Relaxed crystal structures

Ni13OsO14 (R-3), relaxed in r2SCAN+U:
{"group": "R-3", "cell": {"a": 7.885, "c": 14.505}, "sites": [["Os", "3a", 0, 0, 0], ["Ni", "3b", 0, 0, 0.5], ["Ni", "18f", 0.1874, 0.239, 0.166], ["Ni", "18f", 0.288, 0.8567, -0.0003], ["O", "6c", 0, 0, 0.2487], ["O", "18f", 0.2464, 0.0492, 0.0845], ["O", "18f", 0.237, 0.0459, 0.5833]]}

Ni13IrO14 (R-3), relaxed in r2SCAN+U:
{"group": "R-3", "cell": {"a": 7.892, "c": 14.522}, "sites": [["Ir", "3a", 0, 0, 0], ["Ni", "3b", 0, 0, 0.5], ["Ni", "18f", 0.1888, 0.2392, 0.166], ["Ni", "18f", 0.2894, 0.8567, -0.0003], ["O", "6c", 0, 0, 0.2486], ["O", "18f", 0.2455, 0.0518, 0.0828], ["O", "18f", 0.2369, 0.0461, 0.5834]]}

Ni23OsO24 (P-3m1), relaxed in r2SCAN+U:
{"group": "P-3m1", "cell": {"a": 5.934, "c": 14.538}, "sites": [["Os", "1a", 0, 0, 0], ["Ni", "3e", 0.5, 0, 0], ["Ni", "1b", 0, 0, 0.5], ["Ni", "3f", 0.5, 0, 0.5], ["Ni", "2d", "1/3", "2/3", 0.1708], ["Ni", "6i", 0.8325, 0.1675, 0.1686], ["Ni", "2d", "1/3", "2/3", 0.6654], ["Ni", "6i", 0.1664, 0.8336, 0.3345], ["O", "2d", "1/3", "2/3", 0.9166], ["O", "6i", 0.1703, 0.8297, 0.0872], ["O", "2c", 0, 0, 0.2512], ["O", "6i", 0.5001, 0.4999, 0.2519], ["O", "2d", "1/3", "2/3", 0.4172], ["O", "6i", 0.8334, 0.1666, 0.4173]]}

Ni21OsO22 (P-1), relaxed in r2SCAN+U:
{"group": "P-1", "cell": {"a": 6.63, "b": 7.862, "c": 8.396, "alpha": 105.45, "beta": 90.11, "gamma": 104.78}, "sites": [["Os", "1a", 0, 0, 0], ["Ni", "1b", 0, 0, 0.5], ["Ni", "2i", 0.2747, 0.9095, 0.2282], ["Ni", "2i", 0.274, 0.9075, 0.7259], ["Ni", "2i", 0.548, 0.8162, 0.9537], ["Ni", "2i", 0.5464, 0.8186, 0.4548], ["Ni", "2i", 0.8185, 0.7267, 0.1826], ["Ni", "2i", 0.8176, 0.7246, 0.6796], ["Ni", "2i", 0.0919, 0.6336, 0.9083], ["Ni", "2i", 0.0913, 0.6367, 0.4092], ["Ni", "2i", 0.366, 0.5497, 0.1375], ["Ni", "2i", 0.3641, 0.5453, 0.6363], ["O", "2i", 0.0006, 0.0016, 0.2571], ["O", "2i", 0.2794, 0.9045, 0.9759], ["O", "2i", 0.2734, 0.909, 0.4772], ["O", "2i", 0.5476, 0.8192, 0.2046], ["O", "2i", 0.5467, 0.8174, 0.7043], ["O", "2i", 0.815, 0.7185, 0.9288], ["O", "2i", 0.8183, 0.7268, 0.4313], ["O", "2i", 0.0919, 0.6379, 0.1595], ["O", "2i", 0.0913, 0.6355, 0.6586], ["O", "2i", 0.3647, 0.5447, 0.886], ["O", "2i", 0.3646, 0.5472, 0.387]]}

Ni7OsO8 (Fmm2), relaxed in r2SCAN+U:
{"group": "Fmm2", "cell": {"a": 11.782, "b": 11.991, "c": 8.551}, "sites": [["Ni", "8c", 0, 0.1237, 0], ["Ni", "8c", 0, 0.1294, 0.4838], ["Ni", "8d", 0.1249, 0, 0.2447], ["Ni", "16e", 0.126, 0.2476, 0.2422], ["Ni", "16e", 0.2489, 0.1255, 0.4947], ["Os", "8d", 0.1149, 0, 0.7454], ["O", "8c", 0, 0.1239, 0.2426], ["O", "8c", 0, 0.1366, 0.7201], ["O", "8d", 0.1233, 0, 0.4939], ["O", "8d", 0.1267, 0, 0.9997], ["O", "16e", 0.1261, 0.247, 0.9907], ["O", "16e", 0.2458, 0.1219, 0.7461]]}

Ni19OsO20 (P-1), relaxed in r2SCAN+U:
{"group": "P-1", "cell": {"a": 8.427, "b": 8.398, "c": 10.674, "alpha": 90.28, "beta": 101.1, "gamma": 90.26}, "sites": [["Os", "2i", 0.0235, 0.1159, 0.0922], ["Ni", "2i", 0.5253, 0.1245, 0.0997], ["Ni", "2i", 0.2761, 0.3731, 0.1004], ["Ni", "2i", 0.7726, 0.3769, 0.0988], ["Ni", "2i", 0.0271, 0.6198, 0.1021], ["Ni", "2i", 0.5267, 0.6233, 0.1004], ["Ni", "2i", 0.2856, 0.8683, 0.1052], ["Ni", "2i", 0.771, 0.8755, 0.0992], ["Ni", "2i", 0.3286, 0.123, 0.3014], ["Ni", "2i", 0.8249, 0.1247, 0.2987], ["Ni", "2i", 0.0757, 0.3734, 0.3007], ["Ni", "2i", 0.5755, 0.3744, 0.2997], ["Ni", "2i", 0.3265, 0.6226, 0.3013], ["Ni", "2i", 0.8262, 0.6247, 0.2997], ["Ni", "2i", 0.0784, 0.8699, 0.305], ["Ni", "2i", 0.5775, 0.8739, 0.3012], ["Ni", "2i", 0.1254, 0.1241, 0.5011], ["Ni", "2i", 0.6244, 0.1257, 0.4987], ["Ni", "2i", 0.3748, 0.3747, 0.5], ["Ni", "2i", 0.8745, 0.3761, 0.4985], ["O", "2i", 0.2802, 0.1205, 0.1017], ["O", "2i", 0.7703, 0.1266, 0.0965], ["O", "2i", 0.0225, 0.3677, 0.0997], ["O", "2i", 0.5247, 0.3744, 0.0999], ["O", "2i", 0.2783, 0.6198, 0.1013], ["O", "2i", 0.776, 0.6268, 0.0995], ["O", "2i", 0.0451, 0.8627, 0.1107], ["O", "2i", 0.5287, 0.8736, 0.1011], ["O", "2i", 0.077, 0.1222, 0.2953], ["O", "2i", 0.5768, 0.1243, 0.2999], ["O", "2i", 0.3253, 0.3729, 0.3001], ["O", "2i", 0.8255, 0.3742, 0.299], ["O", "2i", 0.0767, 0.621, 0.3029], ["O", "2i", 0.5766, 0.6241, 0.3004], ["O", "2i", 0.3291, 0.8726, 0.3039], ["O", "2i", 0.8269, 0.8749, 0.2982], ["O", "2i", 0.3739, 0.1247, 0.5001], ["O", "2i", 0.8754, 0.125, 0.4971], ["O", "2i", 0.1249, 0.3735, 0.5001], ["O", "2i", 0.6246, 0.3756, 0.4991]]}

Ni27Os2O30 (P-1), relaxed in r2SCAN+U:
{"group": "P-1", "cell": {"a": 8.434, "b": 6.619, "c": 10.684, "alpha": 99.9, "beta": 89.7, "gamma": 71.29}, "sites": [["Os", "2i", 0.9695, 0.1178, 0.4115], ["Ni", "1d", 0.5, 0, 0], ["Ni", "2i", 0.1642, 0.3242, -0.0002], ["Ni", "2i", 0.6721, 0.3297, 0.0009], ["Ni", "2i", 0.2298, 0.0591, 0.1923], ["Ni", "2i", 0.7353, 0.0616, 0.1931], ["Ni", "2i", 0.9009, 0.389, 0.193], ["Ni", "2i", 0.3999, 0.3955, 0.1969], ["Ni", "2i", 0.0659, 0.7263, 0.1873], ["Ni", "2i", 0.5657, 0.7296, 0.1957], ["Ni", "2i", 0.4671, 0.1305, 0.3987], ["Ni", "2i", 0.1384, 0.4542, 0.3949], ["Ni", "2i", 0.632, 0.4623, 0.3987], ["Ni", "2i", 0.3079, 0.7954, 0.3974], ["Ni", "2i", 0.792, 0.7901, 0.3933], ["O", "2i", 0.2639, -0.0021, -0.0001], ["O", "2i", 0.9097, 0.3544, 0.002], ["O", "2i", 0.4182, 0.3366, 0.0005], ["O", "2i", 0.9801, 0.0661, 0.2199], ["O", "2i", 0.4816, 0.0654, 0.2042], ["O", "2i", 0.1496, 0.3931, 0.2011], ["O", "2i", 0.6499, 0.3983, 0.2027], ["O", "2i", 0.3145, 0.7315, 0.2023], ["O", "2i", 0.8152, 0.729, 0.2003], ["O", "2i", 0.2187, 0.1319, 0.4071], ["O", "2i", 0.715, 0.1275, 0.401], ["O", "2i", 0.8892, 0.4467, 0.4034], ["O", "2i", 0.3825, 0.4661, 0.4009], ["O", "2i", 0.039, 0.7828, 0.3901], ["O", "2i", 0.5491, 0.797, 0.4005]]}

Ni37Os2O40 (P-1), relaxed in r2SCAN+U:
{"group": "P-1", "cell": {"a": 10.729, "b": 6.617, "c": 10.675, "alpha": 100.14, "beta": 87.69, "gamma": 82.57}, "sites": [["Os", "2i", 0.9772, 0.11, 0.4116], ["Ni", "1e", 0.5, 0.5, 0], ["Ni", "2i", 0.3767, 0.1262, 0.0005], ["Ni", "2i", 0.7547, 0.2466, 0.0005], ["Ni", "2i", 0.1232, 0.3652, -0.0002], ["Ni", "2i", 0.1727, 0.1177, 0.1931], ["Ni", "2i", 0.5504, 0.2476, 0.1985], ["Ni", "2i", 0.9258, 0.3643, 0.1932], ["Ni", "2i", 0.2995, 0.4973, 0.1978], ["Ni", "2i", 0.6742, 0.6212, 0.1969], ["Ni", "2i", 0.0493, 0.7431, 0.188], ["Ni", "2i", 0.4245, 0.8734, 0.1981], ["Ni", "2i", 0.8014, 0.9952, 0.1932], ["Ni", "2i", 0.3531, 0.2506, 0.3996], ["Ni", "2i", 0.7234, 0.3702, 0.3988], ["Ni", "2i", 0.104, 0.4896, 0.3952], ["Ni", "2i", 0.4748, 0.6228, 0.399], ["Ni", "2i", 0.8426, 0.7376, 0.3936], ["Ni", "2i", 0.2322, 0.8753, 0.3985], ["Ni", "2i", 0.598, -0.0035, 0.3985], ["O", "2i", 0.1994, 0.0645, 0.0003], ["O", "2i", 0.5628, 0.1889, 0.0001], ["O", "2i", 0.9322, 0.3316, 0.0017], ["O", "2i", 0.3143, 0.44, 0.0005], ["O", "2i", 0.9851, 0.061, 0.2197], ["O", "2i", 0.3625, 0.1873, 0.203], ["O", "2i", 0.7377, 0.3102, 0.2019], ["O", "2i", 0.1123, 0.4309, 0.2009], ["O", "2i", 0.4867, 0.5616, 0.2013], ["O", "2i", 0.8611, 0.6827, 0.1999], ["O", "2i", 0.2361, 0.8115, 0.2025], ["O", "2i", 0.6112, 0.9357, 0.2018], ["O", "2i", 0.1646, 0.1871, 0.4063], ["O", "2i", 0.5379, 0.3108, 0.4005], ["O", "2i", 0.917, 0.4186, 0.4031], ["O", "2i", 0.2867, 0.564, 0.4009], ["O", "2i", 0.6601, 0.6832, 0.4001], ["O", "2i", 0.0273, 0.7919, 0.39], ["O", "2i", 0.4135, 0.9377, 0.4007], ["O", "2i", 0.7861, 0.0553, 0.4007]]}

Ni37Os2O40 (P-1), relaxed in r2SCAN+U:
{"group": "P-1", "cell": {"a": 10.712, "b": 6.622, "c": 11.504, "alpha": 86.91, "beta": 113.22, "gamma": 82.82}, "sites": [["Os", "2i", 0.1753, 0.9248, 0.4017], ["Ni", "1e", 0.5, 0.5, 0], ["Ni", "2i", 0.3769, 0.1265, 0.0001], ["Ni", "2i", 0.7551, 0.2468, -0.0007], ["Ni", "2i", 0.1226, 0.3647, -0.0003], ["Ni", "2i", 0.2693, 0.0252, 0.1922], ["Ni", "2i", 0.6488, 0.1506, 0.1955], ["Ni", "2i", 0.0215, 0.2751, 0.1904], ["Ni", "2i", 0.3981, 0.4003, 0.1976], ["Ni", "2i", 0.7743, 0.5257, 0.1971], ["Ni", "2i", 0.1457, 0.6521, 0.1925], ["Ni", "2i", 0.5229, 0.7758, 0.198], ["Ni", "2i", 0.8984, 0.9023, 0.1919], ["Ni", "2i", 0.5481, 0.051, 0.3965], ["Ni", "2i", 0.9236, 0.1775, 0.3966], ["Ni", "2i", 0.302, 0.3009, 0.3987], ["Ni", "2i", 0.6725, 0.4292, 0.3962], ["Ni", "2i", 0.047, 0.5498, 0.3986], ["Ni", "2i", 0.4264, 0.6745, 0.3993], ["Ni", "2i", 0.7967, 0.7972, 0.3962], ["O", "2i", 0.1998, 0.0648, 0.0002], ["O", "2i", 0.5628, 0.1892, -0.0005], ["O", "2i", 0.9318, 0.3335, -0.0008], ["O", "2i", 0.3141, 0.4394, 0.0002], ["O", "2i", 0.0915, 0.9623, 0.2109], ["O", "2i", 0.4642, 0.088, 0.2013], ["O", "2i", 0.8383, 0.2129, 0.2005], ["O", "2i", 0.2134, 0.3364, 0.2029], ["O", "2i", 0.5877, 0.4626, 0.2004], ["O", "2i", 0.9636, 0.5884, 0.2028], ["O", "2i", 0.3375, 0.7122, 0.202], ["O", "2i", 0.7117, 0.8369, 0.2014], ["O", "2i", 0.3651, 0.9887, 0.4013], ["O", "2i", 0.7358, 0.1142, 0.3973], ["O", "2i", 0.115, 0.2358, 0.4011], ["O", "2i", 0.4884, 0.363, 0.4004], ["O", "2i", 0.8621, 0.4872, 0.4005], ["O", "2i", 0.2367, 0.6148, 0.4021], ["O", "2i", 0.6128, 0.7381, 0.4008], ["O", "2i", 0.9845, 0.8608, 0.4018]]}

Ni37Ir2O40 (P-1), relaxed in r2SCAN+U:
{"group": "P-1", "cell": {"a": 10.69, "b": 6.622, "c": 11.512, "alpha": 86.75, "beta": 113.18, "gamma": 82.93}, "sites": [["Ir", "2i", 0.1758, 0.9245, 0.4021], ["Ni", "1e", 0.5, 0.5, 0], ["Ni", "2i", 0.3768, 0.1264, 0.0001], ["Ni", "2i", 0.7552, 0.247, -0.0006], ["Ni", "2i", 0.1224, 0.3648, -0.0002], ["Ni", "2i", 0.2689, 0.0246, 0.1918], ["Ni", "2i", 0.6487, 0.1504, 0.1952], ["Ni", "2i", 0.0221, 0.2736, 0.191], ["Ni", "2i", 0.3979, 0.4001, 0.1976], ["Ni", "2i", 0.7745, 0.5254, 0.197], ["Ni", "2i", 0.1453, 0.6531, 0.1919], ["Ni", "2i", 0.5231, 0.7752, 0.1981], ["Ni", "2i", 0.8987, 0.902, 0.1917], ["Ni", "2i", 0.5482, 0.0508, 0.3961], ["Ni", "2i", 0.9232, 0.178, 0.3963], ["Ni", "2i", 0.3013, 0.3004, 0.3986], ["Ni", "2i", 0.6729, 0.4281, 0.3967], ["Ni", "2i", 0.0477, 0.55, 0.3984], ["Ni", "2i", 0.4261, 0.6731, 0.3991], ["Ni", "2i", 0.7968, 0.7968, 0.396], ["O", "2i", 0.1994, 0.0647, 0.0002], ["O", "2i", 0.5627, 0.1892, -0.0006], ["O", "2i", 0.932, 0.3335, -0.0002], ["O", "2i", 0.3141, 0.4391, 0.0002], ["O", "2i", 0.0918, 0.9602, 0.21], ["O", "2i", 0.4638, 0.0873, 0.2015], ["O", "2i", 0.8382, 0.2124, 0.2005], ["O", "2i", 0.2139, 0.335, 0.2031], ["O", "2i", 0.5878, 0.4622, 0.2006], ["O", "2i", 0.9635, 0.588, 0.2029], ["O", "2i", 0.3379, 0.7119, 0.202], ["O", "2i", 0.7124, 0.8368, 0.2014], ["O", "2i", 0.3625, 0.9865, 0.4026], ["O", "2i", 0.736, 0.1123, 0.3962], ["O", "2i", 0.1146, 0.2357, 0.4025], ["O", "2i", 0.4881, 0.3615, 0.4005], ["O", "2i", 0.8627, 0.4873, 0.4007], ["O", "2i", 0.2373, 0.6135, 0.4018], ["O", "2i", 0.6125, 0.7383, 0.4008], ["O", "2i", 0.9889, 0.8628, 0.4017]]}

Ni37Os2O40 (P1), relaxed in r2SCAN+U:
{"group": "P1", "cell": {"a": 10.652, "b": 6.632, "c": 11.513, "alpha": 86.88, "beta": 113.03, "gamma": 82.44}, "sites": [["Os", "1a", 0.2593, 0.0405, 0.1969], ["Os", "1a", 0.0372, 0.2614, 0.1962], ["Ni", "1a", 0.3751, 0.1273, -0.0028], ["Ni", "1a", 0.754, 0.2449, -0.004], ["Ni", "1a", 0.1173, 0.3674, 0.9881], ["Ni", "1a", 0.4999, 0.5007, -0.0008], ["Ni", "1a", 0.8755, 0.6348, -0.0044], ["Ni", "1a", 0.242, 0.7541, -0.0045], ["Ni", "1a", 0.6228, 0.873, -0.0011], ["Ni", "1a", 0.6499, 0.1503, 0.198], ["Ni", "1a", 0.403, 0.4083, 0.1986], ["Ni", "1a", 0.7744, 0.5244, 0.1977], ["Ni", "1a", 0.1448, 0.6559, 0.192], ["Ni", "1a", 0.5241, 0.7772, 0.1988], ["Ni", "1a", 0.8952, 0.8949, 0.1938], ["Ni", "1a", 0.177, 0.9172, 0.4109], ["Ni", "1a", 0.5503, 0.0526, 0.4015], ["Ni", "1a", 0.926, 0.1729, 0.4004], ["Ni", "1a", 0.3076, 0.3064, 0.4113], ["Ni", "1a", 0.676, 0.4271, 0.4001], ["Ni", "1a", 0.0515, 0.5492, 0.4018], ["Ni", "1a", 0.4254, 0.6776, 0.4025], ["Ni", "1a", 0.7993, 0.7992, 0.3996], ["Ni", "1a", 0.8233, 0.0751, 0.5967], ["Ni", "1a", 0.4525, 0.9499, 0.605], ["Ni", "1a", 0.0736, 0.8241, 0.601], ["Ni", "1a", 0.7006, 0.7011, 0.6006], ["Ni", "1a", 0.3269, 0.575, 0.6038], ["Ni", "1a", 0.9493, 0.4501, 0.5989], ["Ni", "1a", 0.5775, 0.3257, 0.6019], ["Ni", "1a", 0.2017, 0.1993, 0.6043], ["Ni", "1a", 0.7317, 0.9754, 0.8045], ["Ni", "1a", 0.3501, 0.8501, 0.8024], ["Ni", "1a", 0.9742, 0.7312, 0.8029], ["Ni", "1a", 0.602, 0.5998, 0.8016], ["Ni", "1a", 0.2244, 0.4754, 0.8003], ["Ni", "1a", 0.8521, 0.3423, 0.8002], ["Ni", "1a", 0.4771, 0.2243, 0.8025], ["Ni", "1a", 0.0943, 0.0976, 0.8001], ["O", "1a", 0.1968, 0.0666, -0.002], ["O", "1a", 0.5641, 0.1884, 0.0031], ["O", "1a", 0.9326, 0.331, -0.0021], ["O", "1a", 0.3139, 0.4396, 0.0024], ["O", "1a", 0.6872, 0.5589, 0.001], ["O", "1a", 0.0679, 0.6649, 0.0004], ["O", "1a", 0.4368, 0.8117, 0.0017], ["O", "1a", 0.8021, 0.933, 0.0016], ["O", "1a", 0.0917, 0.9486, 0.22], ["O", "1a", 0.4524, 0.0908, 0.2006], ["O", "1a", 0.8481, 0.2108, 0.1985], ["O", "1a", 0.2259, 0.3486, 0.2186], ["O", "1a", 0.5884, 0.4619, 0.2001], ["O", "1a", 0.9672, 0.571, 0.2007], ["O", "1a", 0.3321, 0.7311, 0.1991], ["O", "1a", 0.7114, 0.8382, 0.201], ["O", "1a", 0.3604, 0.9921, 0.4008], ["O", "1a", 0.7351, 0.1144, 0.3942], ["O", "1a", 0.1155, 0.2354, 0.4005], ["O", "1a", 0.4892, 0.3676, 0.3991], ["O", "1a", 0.8626, 0.4856, 0.3967], ["O", "1a", 0.239, 0.6132, 0.4029], ["O", "1a", 0.6097, 0.7408, 0.3974], ["O", "1a", 0.9847, 0.86, 0.3982], ["O", "1a", 0.635, 0.0137, 0.5982], ["O", "1a", 0.2642, 0.8871, 0.6049], ["O", "1a", 0.8863, 0.7611, 0.5972], ["O", "1a", 0.5125, 0.6383, 0.6006], ["O", "1a", 0.138, 0.5121, 0.6], ["O", "1a", 0.7613, 0.39, 0.5975], ["O", "1a", 0.39, 0.2618, 0.6049], ["O", "1a", 0.0129, 0.1374, 0.5975], ["O", "1a", 0.9059, 0.0399, 0.7854], ["O", "1a", 0.5374, 0.9121, 0.8003], ["O", "1a", 0.1613, 0.7874, 0.7985], ["O", "1a", 0.7864, 0.6623, 0.7973], ["O", "1a", 0.4129, 0.5371, 0.8011], ["O", "1a", 0.0358, 0.4135, 0.7947], ["O", "1a", 0.6625, 0.2876, 0.7991], ["O", "1a", 0.287, 0.1637, 0.7998]]}
